Relaxed structures from a DFT study of the gas-phase silylation Al(CH3)2Cl + SiH2Cl2 → Al(SiHCl2)(CH3)Cl + CH4

They can include metastable forms and fragments. Learned potentials proposed many of the starting structures.

A free molecule (1 Al, 1 C, 3 Cl, 4 H and 1 Si atoms, singlet), relaxed in ωB97X-D3(BJ):
10
pbc="F F F"
Al -0.316 -0.715 -0.357
C -1.685 -0.179 0.897
H -2.66 -0.082 0.391
H -1.807 -0.944 1.683
H -1.452 0.78 1.386
Cl -0.547 -2.468 -1.491
Cl 2.807 0.454 1.056
Si 1.74 0.528 -0.711
H 2.676 0.127 -1.784
Cl 1.244 2.499 -1.07

The reactants' complex (1 Al, 2 C, 3 Cl, 8 H and 1 Si atoms, singlet), relaxed in ωB97X-D3(BJ):
15
pbc="F F F"
Al -0.236 0.784 -0.366
C 1.683 1.089 -0.295
H 2.143 0.649 0.604
H 1.902 2.171 -0.27
H 2.197 0.673 -1.178
C -1.361 0.953 -1.939
H -2.346 0.48 -1.792
H -0.894 0.5 -2.83
H -1.544 2.016 -2.176
Cl -1.242 1.027 1.523
Cl -0.226 -1.763 -0.193
Si -0.106 -1.938 1.892
H -1.463 -1.854 2.439
H 0.885 -0.968 2.367
Cl 0.608 -3.82 2.213
